Relaxed structures: Fm-3m BaS(100) on P42/nmc ZrO2(001)

5 cells of BaS(100) on 8 of ZrO2(001), with [031] along [110]; the film is strained by +0.7% and +0.7% in the plane and +0.0% along its normal. The learned potential PET-MAD placed the film on the substrate, for up to three pairs of terminations. DFT then relaxed up to 6 Å on each side of the interface, with the rest of the substrate held and the rest of the film rigid, and the same atoms of each slab alone.

The interface (30 Ba, 112 O, 30 S and 56 Zr atoms), relaxed in r2SCAN+rVV10:
228
Lattice="7.1917 7.1917 0 -7.1917 7.1917 0 0 0 50.4" pbc="T T F"
O -1.817 3.604 7.161
O 1.779 3.603 7.161
O -5.413 7.199 7.161
O -1.817 7.199 7.161
O 1.779 7.199 7.161
O 5.375 7.199 7.161
O -1.817 10.795 7.161
O 1.779 10.795 7.161
Zr 1.781 1.804 8.109
Zr -1.815 5.4 8.109
Zr 1.781 5.4 8.109
Zr 5.377 5.4 8.109
Zr -1.815 8.995 8.109
Zr 1.781 8.995 8.109
Zr 5.377 8.995 8.109
Zr 1.781 12.591 8.109
O -0.016 1.808 9.046
O -3.612 5.404 9.046
O -0.016 5.404 9.046
O 3.58 5.404 9.046
O -3.612 9 9.046
O -0.016 9 9.046
O 3.58 9 9.046
O -0.016 12.596 9.046
O -1.815 3.605 9.778
O 1.781 3.605 9.778
O -5.41 7.201 9.778
O -1.815 7.201 9.778
O 1.781 7.201 9.778
O 5.377 7.201 9.778
O -1.815 10.796 9.778
O 1.781 10.796 9.778
Zr -0.019 3.597 10.749
Zr 3.577 3.597 10.749
Zr -3.615 7.193 10.749
Zr -0.019 7.193 10.749
Zr 3.577 7.193 10.749
Zr 7.173 7.193 10.749
Zr -0.019 10.789 10.749
Zr 3.577 10.789 10.749
O -0.007 1.799 11.754
O -3.602 5.395 11.754
O -0.007 5.395 11.754
O 3.589 5.395 11.754
O -3.602 8.991 11.754
O -0.007 8.991 11.754
O 3.589 8.991 11.754
O -0.007 12.587 11.754
O -1.8 3.596 12.358
O 1.796 3.596 12.358
O -5.395 7.192 12.358
O -1.8 7.192 12.358
O 1.796 7.192 12.358
O 5.392 7.192 12.358
O -1.8 10.788 12.358
O 1.796 10.788 12.358
Zr -1.798 1.798 13.368
Zr 1.798 1.798 13.368
Zr -5.394 5.394 13.368
Zr -1.798 5.394 13.368
Zr 1.798 5.394 13.368
Zr 5.394 5.394 13.368
Zr -1.798 8.99 13.368
Zr 1.798 8.99 13.368
O 0 1.798 14.409
O -3.596 5.394 14.409
O 0 5.394 14.409
O 3.596 5.394 14.409
O -3.596 8.99 14.409
O 0 8.99 14.409
O 3.596 8.99 14.409
O 0 12.585 14.409
O -1.798 3.596 14.928
O 1.798 3.596 14.928
O -5.394 7.192 14.928
O -1.798 7.192 14.928
O 1.798 7.192 14.928
O 5.394 7.192 14.928
O -1.798 10.787 14.928
O 1.798 10.787 14.928
Zr 0 0 15.969
Zr -3.596 3.596 15.969
Zr 0 3.596 15.969
Zr 3.596 3.596 15.969
Zr -3.596 7.192 15.969
Zr 0 7.192 15.969
Zr 3.596 7.192 15.969
Zr 0 10.787 15.969
O 0 1.798 17.01
O -3.596 5.394 17.01
O 0 5.394 17.01
O 3.596 5.394 17.01
O -3.596 8.99 17.01
O 0 8.99 17.01
O 3.596 8.99 17.01
O 0 12.585 17.01
O -1.798 3.596 17.528
O 1.798 3.596 17.528
O -5.394 7.192 17.528
O -1.798 7.192 17.528
O 1.798 7.192 17.528
O 5.394 7.192 17.528
O -1.798 10.787 17.528
O 1.798 10.787 17.528
Zr -1.798 1.798 18.569
Zr 1.798 1.798 18.569
Zr -5.394 5.394 18.569
Zr -1.798 5.394 18.569
Zr 1.798 5.394 18.569
Zr 5.394 5.394 18.569
Zr -1.798 8.99 18.569
Zr 1.798 8.99 18.569
O -3.579 5.193 19.515
O 3.598 9.119 19.534
O 0.007 1.666 19.584
O 3.572 5.364 19.598
O 0.006 5.477 19.582
O -0.026 8.977 19.568
O -3.594 9.102 19.635
O 0.009 12.68 19.579
O -5.27 7.202 20.13
O 1.754 10.816 20.136
O 1.68 3.539 20.21
O -1.743 3.562 20.156
O 1.813 7.236 20.178
O -1.863 7.255 20.222
O 5.329 7.137 20.251
O -1.767 10.907 20.272
Zr -3.585 3.64 21.105
Zr 3.537 3.645 21.077
Zr -7.112 7.187 21.087
Zr 0.011 7.28 21.16
Zr 0.074 10.881 21.203
Zr -0.081 3.603 21.297
Zr 3.561 7.033 21.287
Zr -3.57 7.504 21.34
O 3.438 8.931 22.048
O -0.294 5.47 22.12
O -3.627 5.559 22.054
O 0.017 9.1 22.122
O -0.378 1.698 22.197
O 3.047 5.238 22.162
O 0.018 12.651 22.182
O -3.441 9.303 22.31
O -5.447 7.437 22.701
O -2.065 3.625 22.808
O 1.81 10.859 22.842
O 1.554 7.181 22.913
O 1.192 3.524 23.13
O 4.897 6.941 23.089
O -1.968 7.44 23.074
Zr -5.288 5.552 23.61
Zr 4.905 8.926 23.632
Zr -1.906 5.504 23.674
Zr 1.49 9.026 23.764
Zr 1.644 5.397 23.893
O -1.824 10.944 23.902
Zr 1.051 1.727 24.002
Zr -2.286 9.043 24.37
Zr 5.471 5.572 24.561
O -3.617 5.69 24.721
O -0.252 5.422 24.803
O -4.366 8.947 24.847
O 3.283 9.018 24.787
O 0.409 13.159 24.802
O -0.775 1.437 24.877
O 3.314 5.362 24.92
O -0.116 9.065 24.851
S -2.402 8.52 26.993
Ba -5.379 6.991 27.138
S -1.404 12.781 27.13
Ba 3.028 4.157 27.342
Ba 4.525 8.606 27.302
S 0.358 2.711 27.439
Ba -1.078 5.561 27.376
Ba 0.401 9.884 27.365
S 1.697 7.047 27.475
S -4.05 4.193 27.558
S -5.471 7.056 30.423
Ba 0.28 2.722 30.521
S 3.197 4.156 30.522
S -1.159 5.641 30.547
Ba 1.729 7.053 30.538
Ba -2.596 8.485 30.499
S 4.609 8.477 30.516
S 0.223 9.945 30.528
Ba -1.167 12.824 30.489
Ba -4.036 4.186 30.57
S 0.277 2.742 33.709
S -4.038 4.181 33.709
Ba 3.153 4.18 33.709
Ba -1.162 5.619 33.709
Ba -5.477 7.057 33.709
S 1.715 7.057 33.709
S -2.6 8.495 33.709
Ba 4.592 8.495 33.709
Ba 0.277 9.934 33.709
S -1.162 12.81 33.709
Ba 0.277 2.742 36.902
Ba -4.038 4.181 36.902
S 3.153 4.18 36.902
S -1.162 5.619 36.902
S -5.477 7.057 36.902
Ba 1.715 7.057 36.902
Ba -2.6 8.495 36.902
S 4.592 8.495 36.902
S 0.277 9.934 36.902
Ba -1.162 12.81 36.902
S 0.279 2.747 40.11
S -4.036 4.185 40.11
Ba 3.158 4.184 40.103
Ba -1.157 5.622 40.103
Ba -5.472 7.06 40.103
S 1.717 7.062 40.11
S -2.598 8.5 40.11
Ba 4.596 8.499 40.103
Ba 0.281 9.937 40.103
S -1.16 12.815 40.11
Ba 0.282 2.74 43.229
Ba -4.033 4.178 43.229
S 3.158 4.18 43.229
S -1.157 5.619 43.229
S -5.472 7.057 43.229
Ba 1.72 7.055 43.229
Ba -2.595 8.493 43.229
S 4.597 8.495 43.229
S 0.282 9.934 43.229
Ba -1.157 12.808 43.229

The strained slab of Fm-3m BaS(100) alone (30 Ba and 30 S atoms), relaxed in r2SCAN+rVV10:
60
Lattice="7.1917 7.1917 0 -7.1917 7.1917 0 0 0 30.24" pbc="T T F"
S 0.252 2.767 7.2
S -4.064 4.205 7.197
Ba 3.129 4.2 7.197
Ba -1.182 5.643 7.194
Ba -5.501 7.075 7.193
S 1.69 7.082 7.198
S -2.623 8.521 7.197
Ba 4.57 8.516 7.198
Ba 0.255 9.954 7.197
S -1.185 12.838 7.2
Ba 0.247 2.766 10.325
Ba -4.065 4.207 10.321
S 3.124 4.208 10.319
S -1.191 5.647 10.316
S -5.505 7.085 10.318
Ba 1.684 7.082 10.324
Ba -2.629 8.522 10.323
S 4.562 8.525 10.321
S 0.247 9.962 10.318
Ba -1.19 12.836 10.324
S 0.247 2.767 13.527
S -4.068 4.205 13.527
Ba 3.124 4.205 13.527
Ba -1.191 5.643 13.527
Ba -5.506 7.082 13.527
S 1.685 7.082 13.527
S -2.63 8.52 13.527
Ba 4.562 8.52 13.527
Ba 0.247 9.958 13.527
S -1.191 12.835 13.527
Ba 0.247 2.767 16.721
Ba -4.068 4.205 16.721
S 3.124 4.205 16.721
S -1.191 5.643 16.721
S -5.506 7.082 16.721
Ba 1.685 7.082 16.721
Ba -2.63 8.52 16.721
S 4.562 8.52 16.721
S 0.247 9.958 16.721
Ba -1.191 12.835 16.721
S 0.249 2.771 19.928
S -4.066 4.209 19.928
Ba 3.128 4.208 19.921
Ba -1.187 5.646 19.921
Ba -5.502 7.085 19.921
S 1.687 7.086 19.928
S -2.628 8.524 19.928
Ba 4.567 8.523 19.921
Ba 0.252 9.961 19.921
S -1.19 12.839 19.928
Ba 0.252 2.764 23.047
Ba -4.063 4.203 23.047
S 3.129 4.204 23.047
S -1.186 5.643 23.047
S -5.501 7.081 23.047
Ba 1.69 7.079 23.047
Ba -2.625 8.518 23.047
S 4.567 8.52 23.047
S 0.252 9.958 23.047
Ba -1.187 12.833 23.047
